Relaxed point defects in Al3BN4 (Cm)

Each is one defect in a periodic cell, named by the atoms that it adds and removes. Nearby atoms may have rearranged, and its site needn't be the most stable one. Unless it was free, the lattice is the bulk crystal's, which may come from another functional.

One Al vacancy (Al35B12N48, charge -4, atomic moments summing to 0.4 μB), loosely relaxed in r2SCAN:
95
Lattice="4.7979 0 -9.1598 2.399 8.9784 -4.5799 10.8348 0 0.0013" pbc="T T T"
B 15.034 8.94 -13.587
N 15.076 7.424 -12.607
N 6.776 6.01 -11.956
N 12.225 7.506 -11.988
Al 11.277 6.013 -11.565
Al 16.693 7.583 -11.546
Al 13.855 4.514 -11.075
Al 8.367 6.061 -11.056
Al 13.836 7.52 -11.113
N 13.874 3 -9.949
N 8.412 4.506 -9.854
N 13.918 6.022 -9.944
N 8.434 7.393 -9.819
N 5.771 1.485 -9.72
N 11.212 3.004 -9.661
N 11.193 5.999 -9.667
N 11.137 8.975 -9.654
N 5.762 4.456 -9.641
N 5.841 7.493 -9.617
Al 10.212 1.492 -9.188
Al 10.2 4.493 -9.171
Al 10.139 7.483 -9.172
B 7.255 7.815 -9.169
Al 4.859 0.002 -9.098
Al 4.798 2.958 -9.141
Al 4.867 5.989 -9.139
B 12.616 2.93 -8.953
B 7.219 1.38 -8.921
B 12.629 5.996 -8.911
B 12.539 8.96 -8.944
B 7.221 4.408 -8.793
N 7.393 0.002 -8.224
N 12.675 1.587 -8.01
N 7.267 2.784 -7.97
N 12.67 7.489 -7.954
N 12.714 4.579 -7.941
N 7.261 5.432 -7.674
N 4.402 0.008 -7.427
N 9.825 1.47 -7.408
N 4.377 2.983 -7.376
N 9.886 4.435 -7.388
N 4.415 5.991 -7.392
N 9.798 7.436 -7.375
Al 8.785 -0.001 -7.009
Al 14.29 1.41 -6.967
Al 8.878 2.964 -6.985
Al 8.87 5.891 -6.964
Al 14.319 7.498 -6.996
Al 8.907 8.976 -6.999
Al 14.319 4.5 -6.945
Al 11.436 1.465 -6.53
Al 5.968 2.921 -6.478
Al 11.458 4.472 -6.496
Al 5.992 5.893 -6.465
Al 11.41 7.464 -6.513
N 6.141 7.474 -5.5
N 11.517 2.962 -5.361
N 11.478 5.98 -5.369
N 11.466 8.975 -5.411
N 11.342 0.001 -5.337
N 6.012 4.475 -5.276
N 6.037 1.59 -5.24
N 8.795 2.977 -5.086
N 3.364 4.526 -5.061
N 8.811 5.967 -5.08
N 3.372 7.498 -5.14
N 8.806 8.971 -5.116
N 3.443 1.492 -5.036
Al 13.154 0.005 -4.741
B 4.857 1.168 -4.591
Al 7.742 1.49 -4.592
Al 2.467 2.995 -4.558
Al 7.799 4.482 -4.592
Al 2.4 6.025 -4.561
Al 7.807 7.477 -4.61
B 10.219 6.021 -4.364
B 10.23 2.969 -4.332
B 4.817 7.598 -4.339
B 4.821 4.567 -4.218
N 4.919 0.002 -3.493
N 10.27 1.528 -3.367
N 10.314 4.452 -3.365
N 4.867 6.2 -3.386
N 4.861 3.545 -3.099
N 2.01 0.007 -2.91
N 7.398 1.537 -2.795
N 2.015 3.002 -2.81
N 7.485 4.539 -2.808
Al 11.918 1.495 -2.415
Al 6.469 3.083 -2.387
Al 11.921 4.494 -2.364
Al 3.613 0.002 -2.031
Al 9.009 1.513 -1.929
Al 3.593 3.089 -1.885
N 3.744 1.509 -0.919

One B vacancy (Al36B11N48, charge -3), loosely relaxed in r2SCAN:
95
Lattice="4.7979 0 -9.1598 2.399 8.9784 -4.5799 10.8348 0 0.0013" pbc="T T T"
N 15.057 7.01 -12.347
N 6.834 5.936 -11.989
N 12.19 7.543 -11.978
N 6.763 8.942 -12.012
Al 11.306 6.011 -11.554
Al 16.665 7.414 -11.592
Al 13.837 4.486 -11.084
Al 8.409 5.986 -11.107
Al 13.801 7.434 -11.094
N 8.479 7.493 -10.008
N 13.908 8.976 -9.977
N 8.394 1.625 -9.896
N 13.877 3.005 -9.938
N 8.437 4.553 -9.905
N 13.838 5.972 -9.926
N 5.773 4.499 -9.671
N 11.172 5.997 -9.686
N 5.776 7.444 -9.692
N 5.818 1.54 -9.619
N 11.202 3.019 -9.64
Al 10.17 1.53 -9.192
Al 15.621 2.994 -9.169
Al 10.206 4.508 -9.16
Al 15.592 5.973 -9.195
Al 10.22 7.492 -9.185
Al 4.791 8.924 -9.128
B 7.193 7.462 -8.959
B 7.21 4.525 -8.894
B 12.645 6.006 -8.887
B 7.203 1.628 -8.845
B 12.618 3.029 -8.837
N 7.268 8.915 -8.127
N 12.686 4.637 -7.951
N 7.291 6.055 -7.959
N 12.722 7.437 -8.014
N 7.279 3.185 -7.938
N 7.275 0.492 -7.755
N 12.696 1.953 -7.768
N 9.876 1.541 -7.405
N 4.448 2.99 -7.394
N 9.838 4.513 -7.387
N 4.411 5.962 -7.414
N 9.848 7.504 -7.41
N 4.488 8.958 -7.331
Al 8.883 0.096 -6.967
Al 14.282 1.508 -7.035
Al 8.9 3.014 -6.975
Al 14.3 4.467 -6.978
Al 8.918 6.015 -6.952
Al 14.316 7.481 -6.965
Al 5.987 0.027 -6.56
Al 6.007 5.918 -6.553
Al 11.448 1.558 -6.509
Al 6.014 2.971 -6.5
Al 11.429 4.485 -6.5
Al 11.462 7.492 -6.525
N 11.914 8.97 -5.679
N 8.085 8.965 -5.478
N 6.06 4.446 -5.351
N 11.461 5.973 -5.364
N 5.998 1.459 -5.33
N 11.478 3.002 -5.331
N 5.976 7.33 -5.344
N 8.817 0.012 -5.075
N 3.398 1.416 -5.106
N 8.77 2.971 -5.103
N 3.385 4.441 -5.084
N 8.78 5.972 -5.081
N 3.434 7.365 -5.064
Al 7.802 1.489 -4.578
Al 2.414 2.94 -4.583
Al 7.82 4.472 -4.584
Al 13.183 5.924 -4.597
Al 7.76 7.452 -4.595
Al 2.499 8.959 -4.612
B 4.77 1.096 -4.545
B 4.788 7.027 -4.524
B 10.244 0.007 -4.366
B 10.262 2.948 -4.301
B 4.811 4.398 -4.285
B 10.208 5.942 -4.263
N 10.326 1.524 -3.428
N 10.286 4.328 -3.382
N 4.889 6.033 -3.39
N 4.876 3.332 -3.19
N 7.418 1.526 -2.806
N 2.014 2.968 -2.819
N 7.461 4.529 -2.817
Al 6.458 0.012 -2.487
Al 6.499 3.052 -2.352
Al 11.898 4.459 -2.401
Al 11.928 1.463 -2.342
Al 9.056 1.484 -1.931
Al 3.579 3.072 -1.892
Al 3.766 0.009 -1.761

One B vacancy (Al36B11N48, charge -2, atomic moments summing to 0.7 μB), loosely relaxed in r2SCAN:
95
Lattice="4.7979 0 -9.1598 2.399 8.9784 -4.5799 10.8348 0 0.0013" pbc="T T T"
N 15.057 7.025 -12.36
N 6.834 5.94 -11.992
N 12.185 7.544 -11.98
N 6.752 8.944 -12.027
Al 11.305 6.014 -11.551
Al 16.666 7.41 -11.588
Al 13.832 4.504 -11.077
Al 8.407 5.984 -11.109
Al 13.793 7.445 -11.095
N 8.476 7.494 -10.012
N 13.901 8.977 -9.967
N 8.392 1.623 -9.903
N 13.874 3.016 -9.93
N 8.44 4.555 -9.904
N 13.838 5.99 -9.918
N 5.774 4.501 -9.677
N 11.177 6.003 -9.673
N 5.777 7.445 -9.696
N 5.812 1.546 -9.64
N 11.2 3.023 -9.638
Al 10.167 1.531 -9.191
Al 15.627 3.005 -9.167
Al 10.203 4.51 -9.155
Al 15.599 5.974 -9.198
Al 10.211 7.496 -9.189
Al 4.793 8.925 -9.135
B 7.193 7.461 -8.961
B 7.208 1.628 -8.853
B 7.214 4.531 -8.893
B 12.632 5.995 -8.885
B 12.606 3.041 -8.833
N 7.268 8.914 -8.13
N 7.292 6.051 -7.965
N 12.729 7.461 -7.983
N 7.276 3.182 -7.939
N 12.682 4.628 -7.948
N 7.256 0.475 -7.778
N 12.691 1.941 -7.779
N 9.864 1.539 -7.403
N 4.446 2.986 -7.397
N 9.838 4.511 -7.38
N 4.421 5.95 -7.42
N 9.845 7.504 -7.407
N 4.496 8.957 -7.337
Al 8.871 0.093 -6.973
Al 14.278 1.513 -7.031
Al 8.897 3.015 -6.97
Al 14.304 4.463 -6.979
Al 8.91 6.008 -6.952
Al 14.354 7.466 -6.978
Al 5.983 0.028 -6.555
Al 6.014 5.91 -6.556
Al 11.437 1.548 -6.508
Al 6.009 2.974 -6.5
Al 11.426 4.467 -6.493
Al 11.445 7.427 -6.541
N 11.918 8.968 -5.675
N 8.094 8.966 -5.476
N 6.063 4.444 -5.35
N 11.46 5.964 -5.357
N 5.977 7.329 -5.352
N 5.998 1.459 -5.333
N 11.474 2.985 -5.318
N 8.818 0.013 -5.07
N 3.4 1.415 -5.111
N 8.775 2.968 -5.087
N 3.386 4.441 -5.091
N 8.781 5.97 -5.08
N 3.433 7.361 -5.08
Al 7.795 1.487 -4.578
Al 2.423 2.94 -4.585
Al 7.815 4.472 -4.578
Al 13.19 5.915 -4.595
Al 7.757 7.452 -4.595
Al 2.593 8.955 -4.573
B 4.771 1.099 -4.545
B 4.795 7.025 -4.529
B 10.241 0.007 -4.361
B 10.246 2.966 -4.298
B 4.813 4.399 -4.287
B 10.199 5.933 -4.263
N 10.33 1.493 -3.389
N 10.283 4.338 -3.376
N 4.887 6.03 -3.396
N 4.874 3.328 -3.196
N 7.413 1.527 -2.801
N 2.022 2.98 -2.825
N 7.459 4.531 -2.81
Al 6.447 0.011 -2.493
Al 11.965 1.475 -2.354
Al 6.489 3.058 -2.351
Al 11.902 4.463 -2.4
Al 9.032 1.549 -1.939
Al 3.584 3.078 -1.893
Al 3.771 0.008 -1.767

One interstitial N atom (Al36B12N49, charge +1), loosely relaxed in r2SCAN:
97
Lattice="4.7979 0 -9.1598 2.399 8.9784 -4.5799 10.8348 0 0.0013" pbc="T T T"
N 15.093 7.67 -12.541
N 9.685 8.336 -12.406
N 6.846 6.053 -11.983
N 12.214 7.459 -11.986
Al 11.285 5.95 -11.558
Al 16.712 7.523 -11.563
Al 11.469 8.958 -11.366
Al 13.801 4.565 -11.059
Al 8.413 6.006 -11.101
Al 13.845 7.463 -11.104
N 13.87 3.031 -9.962
N 8.463 4.523 -9.966
N 13.823 8.971 -9.967
N 13.822 6.025 -9.891
N 8.432 7.47 -9.889
N 5.77 1.552 -9.677
N 11.186 3.007 -9.659
N 5.778 4.534 -9.661
N 11.175 5.997 -9.667
N 5.762 7.498 -9.67
N 11.158 8.963 -9.591
Al 10.194 1.512 -9.196
Al 15.607 3.05 -9.176
Al 10.2 4.499 -9.158
Al 15.601 6.007 -9.165
Al 10.178 7.457 -9.124
B 7.215 1.757 -9
B 12.62 0.025 -8.906
B 12.611 3.013 -8.929
B 7.2 4.545 -8.929
B 12.599 6.002 -8.915
B 7.178 7.452 -8.901
B 12.607 8.911 -8.886
N 12.702 1.555 -7.982
N 7.273 3.12 -8.029
N 7.272 6.007 -7.97
N 12.665 4.51 -7.941
N 12.671 7.524 -7.939
N 7.261 0.66 -7.833
N 4.461 0.038 -7.396
N 9.8 1.49 -7.417
N 4.409 3.017 -7.408
N 9.809 4.498 -7.386
N 4.402 6 -7.391
N 9.811 7.489 -7.364
Al 14.319 1.525 -6.978
Al 8.874 3.01 -7.003
Al 14.294 4.506 -6.977
Al 14.306 7.495 -6.973
Al 8.882 5.996 -6.95
Al 11.447 1.473 -6.57
Al 5.993 3.009 -6.527
Al 11.387 4.5 -6.485
Al 6.01 5.963 -6.535
Al 11.4 7.495 -6.48
Al 5.925 0.009 -6.336
N 11.426 2.932 -5.377
N 6.094 4.474 -5.382
N 6.067 7.457 -5.396
N 6.018 1.536 -5.322
N 11.474 5.993 -5.348
N 3.353 1.51 -5.088
N 8.817 2.915 -5.096
N 3.364 4.481 -5.103
N 8.802 5.988 -5.07
N 3.393 7.476 -5.083
Al 13.209 0.008 -4.588
Al 7.747 1.484 -4.554
Al 13.203 3.003 -4.587
Al 7.861 4.473 -4.564
Al 13.221 5.983 -4.585
Al 7.819 7.481 -4.599
B 10.2 2.6 -4.536
B 4.814 4.46 -4.353
B 4.838 7.246 -4.413
B 4.771 1.544 -4.316
B 10.219 6.001 -4.28
N 4.889 5.866 -3.45
N 4.847 0.018 -3.352
N 10.283 1.483 -3.423
N 4.851 2.991 -3.395
N 10.272 4.93 -3.181
N 1.98 0.029 -2.821
N 7.404 1.5 -2.796
N 1.954 3.063 -2.829
N 7.426 4.469 -2.812
Al 6.468 0.004 -2.376
Al 11.907 1.539 -2.407
Al 6.473 2.996 -2.384
Al 11.887 4.599 -2.378
Al 3.574 3.055 -1.971
Al 3.572 0.015 -1.927
Al 8.995 1.527 -1.928
N 9.089 0.034 -0.793
N 3.646 1.564 -0.828
N 6.383 0.018 -0.5
Al 10.824 0.023 -0.02

One interstitial N atom (Al36B12N49, charge +3), loosely relaxed in r2SCAN:
97
Lattice="4.7979 0 -9.1598 2.399 8.9784 -4.5799 10.8348 0 0.0013" pbc="T T T"
Al 7.227 8.966 -13.687
N 15.123 7.326 -12.684
N 6.808 5.977 -12.047
N 9.706 8.58 -12.017
N 12.26 7.495 -11.95
Al 11.302 6.004 -11.572
Al 16.717 7.464 -11.635
Al 13.957 7.378 -11.215
Al 13.802 4.477 -11.141
Al 8.378 6.021 -11.142
N 13.899 3.018 -9.991
N 8.463 4.506 -10.047
N 13.908 5.986 -10.017
N 8.419 7.412 -9.882
N 11.192 3.031 -9.684
N 5.79 4.517 -9.741
N 11.175 6.012 -9.721
N 5.809 7.517 -9.734
N 5.855 1.508 -9.634
Al 10.309 1.489 -9.151
Al 15.633 3.037 -9.236
Al 10.188 4.508 -9.233
Al 15.639 6.008 -9.232
Al 10.152 7.455 -9.187
B 7.268 1.85 -9.076
B 7.232 4.521 -8.99
B 12.622 5.995 -8.971
B 12.645 3.162 -8.89
B 7.248 7.25 -8.752
B 12.292 8.842 -8.385
N 7.34 3.095 -8.089
N 12.721 4.655 -8.079
N 7.292 5.85 -8.017
N 12.695 7.416 -7.967
N 7.428 0.608 -7.915
N 12.725 2.071 -7.837
N 7.283 8.528 -7.835
N 4.485 3.053 -7.471
N 9.849 4.487 -7.456
N 4.433 6.019 -7.46
N 4.431 8.975 -7.486
N 9.845 1.496 -7.379
N 9.872 7.441 -7.4
N 4.396 0.048 -7.33
Al 14.298 1.621 -7.075
Al 14.327 4.517 -7.059
Al 8.931 3.008 -7.02
Al 8.917 5.962 -6.993
Al 14.33 7.499 -7.028
Al 8.876 8.887 -6.975
Al 11.519 1.706 -6.589
Al 6.051 3.025 -6.617
Al 11.467 4.528 -6.648
Al 6.023 5.948 -6.606
Al 11.437 7.423 -6.517
Al 5.982 8.914 -6.548
Al 9.748 0.011 -6.369
N 11.67 0.05 -5.788
Al 5.11 0.018 -5.582
N 11.414 3.104 -5.355
N 6.054 4.494 -5.444
N 11.47 5.94 -5.433
N 5.988 7.408 -5.356
N 6.035 1.646 -5.291
N 11.439 8.867 -5.264
N 3.367 4.486 -5.165
N 3.496 1.565 -5.103
N 8.817 3.057 -5.104
N 8.76 5.982 -5.129
N 3.415 7.432 -5.094
N 8.834 8.884 -5.051
N 8.793 0.002 -4.85
Al 13.195 0.024 -4.686
Al 13.178 3.03 -4.622
B 10.192 3.435 -4.565
Al 7.751 4.52 -4.621
Al 13.18 5.944 -4.648
B 4.776 6.997 -4.594
Al 7.74 7.449 -4.574
Al 7.827 1.558 -4.516
B 4.819 2.074 -4.514
B 10.204 8.496 -4.528
B 4.8 4.52 -4.421
B 10.219 5.952 -4.422
N 10.281 4.534 -3.481
N 4.875 5.915 -3.5
N 4.863 3.123 -3.448
N 10.214 1.017 -3.006
N 1.955 2.94 -2.859
N 7.41 4.498 -2.856
N 7.349 1.469 -2.768
Al 11.881 1.416 -2.379
Al 6.495 3.015 -2.378
Al 11.915 4.482 -2.444
Al 3.58 3.018 -2.007
Al 8.902 1.432 -1.775
N 3.716 1.517 -0.853

One interstitial N atom (Al36B12N49, charge -1), loosely relaxed in r2SCAN:
97
Lattice="4.7979 0 -9.1598 2.399 8.9784 -4.5799 10.8348 0 0.0013" pbc="T T T"
N 15.099 7.525 -12.594
N 9.662 8.97 -12.565
N 6.817 6.001 -12.025
N 12.221 7.45 -12.035
Al 11.291 5.931 -11.632
Al 16.715 7.488 -11.589
Al 11.283 8.947 -11.61
Al 13.858 4.434 -11.161
Al 8.408 5.939 -11.151
Al 13.823 7.418 -11.185
Al 8.401 8.951 -11.126
N 13.847 5.933 -10.003
N 8.449 7.435 -10.003
N 13.836 8.887 -9.984
N 8.414 1.505 -9.896
N 13.84 3.012 -9.902
N 8.401 4.498 -9.905
N 5.779 1.517 -9.662
N 11.189 2.974 -9.676
N 5.754 4.49 -9.695
N 11.187 5.916 -9.727
N 5.748 7.456 -9.716
N 11.23 8.883 -9.704
Al 10.191 1.489 -9.18
Al 15.618 2.998 -9.16
Al 10.164 4.447 -9.196
Al 15.598 5.975 -9.207
Al 10.174 7.415 -9.212
Al 15.605 8.955 -9.194
B 12.601 5.761 -9.056
B 12.607 8.567 -9.126
B 12.612 0.009 -8.957
B 7.191 1.502 -8.915
B 12.598 2.975 -8.949
B 7.183 4.516 -8.931
B 7.194 7.426 -8.948
N 12.669 1.487 -7.963
N 12.678 4.514 -8.003
N 7.253 5.975 -7.997
N 12.687 7.57 -7.985
N 7.263 8.805 -8.048
N 7.246 2.985 -7.928
N 4.41 0.006 -7.43
N 9.816 1.477 -7.399
N 4.391 3.003 -7.389
N 9.821 4.476 -7.418
N 4.385 6.024 -7.442
N 9.815 7.469 -7.445
Al 14.298 1.49 -6.997
Al 8.88 2.983 -6.979
Al 14.306 4.518 -7
Al 8.881 5.975 -7.005
Al 14.309 7.537 -7.004
Al 5.986 6.018 -6.558
Al 11.4 7.525 -6.556
Al 11.395 1.488 -6.495
Al 5.979 2.984 -6.475
Al 11.412 4.494 -6.53
N 6.094 1.439 -5.384
N 11.511 3.002 -5.385
N 6.058 4.542 -5.403
N 11.472 6.022 -5.433
N 6.044 7.528 -5.435
N 3.365 1.447 -5.134
N 8.817 2.994 -5.105
N 3.37 4.544 -5.136
N 8.793 5.996 -5.131
N 3.361 7.518 -5.137
Al 7.788 7.484 -4.652
Al 7.884 1.466 -4.592
Al 2.445 3 -4.607
Al 7.819 4.487 -4.629
Al 13.207 6.02 -4.636
B 4.797 4.711 -4.354
B 10.229 6 -4.382
B 4.802 7.534 -4.373
B 4.804 1.27 -4.34
B 10.241 3.056 -4.281
N 4.878 6.149 -3.478
N 10.323 4.645 -3.448
N 10.301 1.979 -3.181
N 4.852 2.197 -3.129
N 4.864 3.771 -3.143
N 1.98 0.073 -2.855
N 7.479 4.451 -2.862
N 7.472 1.473 -2.842
N 2.07 3.043 -2.844
Al 6.486 0.005 -2.446
Al 11.91 1.601 -2.394
Al 6.465 2.97 -2.422
Al 11.926 4.505 -2.435
Al 3.591 0.067 -1.979
Al 9.026 1.568 -1.925
Al 3.614 3.001 -1.905
N 9.073 0.029 -0.821
N 6.385 0.003 -0.549
Al 10.822 0.023 -0.038

One interstitial N atom (Al36B12N49, charge -3), loosely relaxed in r2SCAN:
97
Lattice="4.7979 0 -9.1598 2.399 8.9784 -4.5799 10.8348 0 0.0013" pbc="T T T"
N 9.696 8.548 -12.775
N 15.112 7.926 -12.419
N 6.82 6.089 -12.005
N 12.222 7.472 -12.028
Al 11.305 5.964 -11.591
Al 16.747 7.633 -11.583
Al 13.839 4.55 -11.084
Al 8.419 6.072 -11.123
Al 13.808 7.552 -11.133
N 8.495 7.637 -10.083
N 13.965 3.018 -9.967
N 13.884 6.057 -9.972
N 8.478 4.582 -9.93
N 5.8 1.432 -9.671
N 11.251 2.984 -9.671
N 11.205 5.987 -9.709
N 5.752 7.585 -9.747
N 11.191 8.94 -9.695
N 5.827 4.57 -9.645
Al 10.3 1.449 -9.184
Al 4.896 3.009 -9.177
Al 10.248 4.476 -9.196
Al 15.65 6.057 -9.205
Al 10.172 7.461 -9.225
B 7.227 7.648 -9.016
B 12.603 8.882 -8.972
B 12.651 6.019 -8.944
B 7.244 1.064 -8.807
B 12.677 3.12 -8.822
B 7.229 4.906 -8.806
N 7.298 6.388 -8.191
N 12.752 4.66 -8.022
N 12.699 7.488 -8.001
N 12.757 2.1 -7.692
N 4.465 0.133 -7.442
N 9.906 1.462 -7.441
N 7.282 1.692 -7.402
N 4.554 3.053 -7.414
N 7.316 4.281 -7.371
N 9.906 4.364 -7.442
N 4.474 5.971 -7.436
N 9.802 7.371 -7.44
N 4.414 8.97 -7.408
Al 8.805 0.046 -7.07
Al 8.733 2.928 -7.059
Al 8.783 5.792 -7.089
Al 14.37 4.489 -6.985
Al 14.342 7.441 -7.014
Al 8.897 8.903 -7.029
Al 14.372 1.631 -6.937
Al 6.135 0.221 -6.648
Al 11.473 4.349 -6.579
Al 6.141 5.762 -6.642
Al 11.4 7.367 -6.579
Al 11.457 1.513 -6.541
Al 6.137 2.991 -6.508
Al 6.022 8.894 -6.527
N 6.123 7.312 -5.494
N 11.446 0.014 -5.362
N 11.446 5.858 -5.405
N 11.465 8.875 -5.413
N 11.409 2.917 -5.276
N 5.965 1.535 -5.233
N 5.984 4.422 -5.228
N 3.328 7.381 -5.183
N 8.819 2.872 -5.075
N 3.332 4.444 -5.093
N 8.834 5.85 -5.126
N 8.843 8.869 -5.136
N 3.363 1.521 -5.05
Al 13.198 0.037 -4.607
Al 7.733 1.427 -4.609
Al 7.777 4.389 -4.609
Al 13.195 5.935 -4.613
Al 7.816 7.368 -4.635
Al 13.252 8.92 -4.615
B 10.18 2.572 -4.495
Al 13.199 2.977 -4.537
B 10.211 5.578 -4.503
B 10.228 8.617 -4.507
B 4.848 7.279 -4.433
B 4.788 1.483 -4.28
B 4.806 4.446 -4.275
N 4.869 0.051 -3.403
N 10.282 1.46 -3.379
N 4.869 5.903 -3.417
N 4.818 3 -3.262
N 10.316 4.832 -3.252
N 7.429 1.451 -2.806
N 1.971 3.035 -2.76
N 7.455 4.452 -2.818
Al 11.925 1.489 -2.373
Al 6.492 2.968 -2.383
Al 11.932 4.599 -2.358
Al 9.004 1.489 -1.901
Al 3.561 2.998 -1.815
N 3.707 1.405 -0.769

One interstitial N atom (Al36B12N49, charge +2, atomic moments summing to 0.7 μB), loosely relaxed in r2SCAN:
97
Lattice="4.7979 0 -9.1598 2.399 8.9784 -4.5799 10.8348 0 0.0013" pbc="T T T"
N 15.123 7.329 -12.678
N 9.731 8.389 -12.422
N 6.814 5.976 -12.046
N 12.263 7.472 -11.963
Al 11.292 5.99 -11.572
Al 16.718 7.458 -11.626
Al 13.948 7.389 -11.21
Al 13.807 4.478 -11.138
Al 8.391 6.005 -11.145
N 13.894 3.019 -9.987
N 8.457 4.501 -10.031
N 13.908 5.989 -10.016
N 8.426 7.404 -9.891
N 11.197 3.029 -9.681
N 5.787 4.519 -9.736
N 11.184 6.01 -9.715
N 5.811 7.512 -9.727
N 5.829 1.513 -9.646
Al 10.294 1.488 -9.156
Al 15.638 3.034 -9.232
Al 10.187 4.504 -9.229
Al 15.637 6.008 -9.221
Al 10.154 7.455 -9.194
Al 4.82 0.006 -9.101
B 7.26 1.758 -9.022
B 7.228 4.508 -8.971
B 12.629 5.999 -8.965
B 12.644 3.159 -8.883
B 7.242 7.26 -8.76
B 12.299 8.848 -8.403
N 7.331 3.091 -8.089
N 12.723 4.654 -8.08
N 7.286 5.856 -8.01
N 12.702 7.42 -7.978
N 7.373 0.592 -7.87
N 12.722 2.079 -7.812
N 7.295 8.54 -7.843
N 4.486 3.057 -7.466
N 9.849 4.484 -7.45
N 4.43 6.021 -7.453
N 9.855 1.507 -7.384
N 9.88 7.439 -7.403
N 4.376 0.052 -7.322
Al 14.297 1.63 -7.063
Al 14.328 4.52 -7.05
Al 8.915 3.002 -7.033
Al 8.911 5.963 -6.995
Al 14.336 7.502 -7.005
Al 8.882 8.885 -6.978
Al 11.508 1.69 -6.577
Al 6.058 3.025 -6.62
Al 11.471 4.529 -6.646
Al 6.012 5.964 -6.58
Al 11.45 7.427 -6.522
Al 5.999 8.912 -6.545
Al 9.688 0.005 -6.425
N 11.671 0.044 -5.772
Al 5.165 0.021 -5.617
N 11.416 3.103 -5.353
N 6.051 4.495 -5.434
N 11.473 5.944 -5.429
N 6.019 7.419 -5.374
N 6.034 1.654 -5.284
N 11.434 8.873 -5.264
N 3.366 4.493 -5.159
N 3.487 1.573 -5.099
N 8.815 3.054 -5.107
N 8.772 5.98 -5.127
N 3.379 7.468 -5.099
N 8.839 8.89 -5.052
N 8.793 -0.001 -4.867
Al 13.204 0.025 -4.674
Al 13.179 3.037 -4.614
B 10.191 3.431 -4.567
Al 7.748 4.521 -4.623
Al 13.201 5.966 -4.649
Al 7.743 7.453 -4.59
Al 7.824 1.552 -4.523
B 4.811 2.073 -4.506
B 10.202 8.503 -4.527
B 4.8 4.554 -4.4
B 10.224 5.955 -4.42
B 4.801 7.193 -4.432
N 10.281 4.532 -3.478
N 4.876 5.891 -3.485
N 4.857 3.114 -3.433
N 10.216 1.024 -3.009
N 2.041 -0.001 -2.898
N 1.954 2.946 -2.852
N 7.417 4.489 -2.856
N 7.35 1.47 -2.77
Al 11.884 1.419 -2.373
Al 6.486 3.014 -2.378
Al 11.915 4.487 -2.438
Al 3.575 3.008 -1.986
Al 8.906 1.434 -1.778
N 3.725 1.506 -0.855

One interstitial N atom (Al36B12N49, charge -2, atomic moments summing to 0.8 μB), loosely relaxed in r2SCAN:
97
Lattice="4.7979 0 -9.1598 2.399 8.9784 -4.5799 10.8348 0 0.0013" pbc="T T T"
N 9.713 8.639 -12.705
N 15.119 7.918 -12.414
N 6.819 6.084 -12.002
N 12.248 7.439 -12.027
Al 11.308 5.951 -11.581
Al 16.749 7.621 -11.57
Al 11.284 8.963 -11.629
Al 13.837 4.544 -11.082
Al 8.414 6.06 -11.119
Al 13.828 7.536 -11.125
N 8.479 7.606 -10.05
N 13.959 3.015 -9.967
N 13.884 6.047 -9.966
N 8.47 4.571 -9.94
N 5.794 1.435 -9.686
N 11.24 2.984 -9.673
N 5.817 4.568 -9.662
N 11.203 5.985 -9.704
N 5.768 7.561 -9.72
N 11.189 8.938 -9.704
Al 10.295 1.451 -9.182
Al 4.888 3.009 -9.175
Al 10.242 4.475 -9.2
Al 15.638 6.045 -9.199
Al 10.178 7.46 -9.223
B 7.224 7.614 -8.98
B 12.615 8.888 -8.963
B 7.235 1.141 -8.866
B 7.219 4.84 -8.857
B 12.651 6.015 -8.939
B 12.67 3.11 -8.83
N 7.308 6.308 -8.128
N 12.743 4.657 -8.018
N 12.703 7.492 -7.993
N 12.739 2.077 -7.716
N 7.248 1.847 -7.515
N 7.279 4.149 -7.478
N 4.459 0.127 -7.436
N 9.897 1.447 -7.435
N 4.515 3.052 -7.413
N 9.903 4.377 -7.441
N 4.464 5.978 -7.427
N 9.819 7.395 -7.439
N 4.416 8.975 -7.408
Al 8.853 5.839 -7.075
Al 14.347 1.62 -6.951
Al 8.78 2.926 -7.049
Al 14.351 4.496 -6.988
Al 14.344 7.455 -6.998
Al 8.902 8.913 -7.018
Al 6.099 0.18 -6.618
Al 11.474 4.357 -6.577
Al 6.103 5.802 -6.608
Al 11.411 7.382 -6.573
Al 11.461 1.503 -6.544
Al 6.07 2.995 -6.484
Al 6.019 8.908 -6.525
N 6.109 7.347 -5.461
N 11.453 0.007 -5.363
N 11.451 5.866 -5.405
N 11.464 8.883 -5.407
N 5.983 1.522 -5.253
N 11.414 2.916 -5.288
N 6 4.438 -5.243
N 3.35 7.409 -5.151
N 3.371 1.513 -5.057
N 8.821 2.871 -5.084
N 3.342 4.455 -5.092
N 8.829 5.848 -5.14
N 8.843 8.872 -5.127
Al 13.207 0.027 -4.603
Al 7.747 1.428 -4.6
Al 7.791 4.385 -4.599
Al 13.205 5.947 -4.606
Al 7.823 7.37 -4.636
Al 13.238 8.933 -4.613
B 10.187 2.57 -4.503
Al 13.209 2.977 -4.545
B 10.217 5.581 -4.505
B 10.23 8.623 -4.495
B 4.842 7.321 -4.395
B 4.789 1.47 -4.295
B 4.805 4.46 -4.285
N 4.874 0.03 -3.397
N 10.28 1.452 -3.395
N 4.874 5.931 -3.406
N 4.829 3.003 -3.281
N 10.306 4.828 -3.263
N 7.429 1.454 -2.808
N 1.97 3.034 -2.774
N 7.454 4.446 -2.819
Al 11.921 1.492 -2.388
Al 6.492 2.967 -2.381
Al 11.924 4.594 -2.374
Al 9.004 1.49 -1.901
Al 3.562 3 -1.839
N 3.7 1.42 -0.78
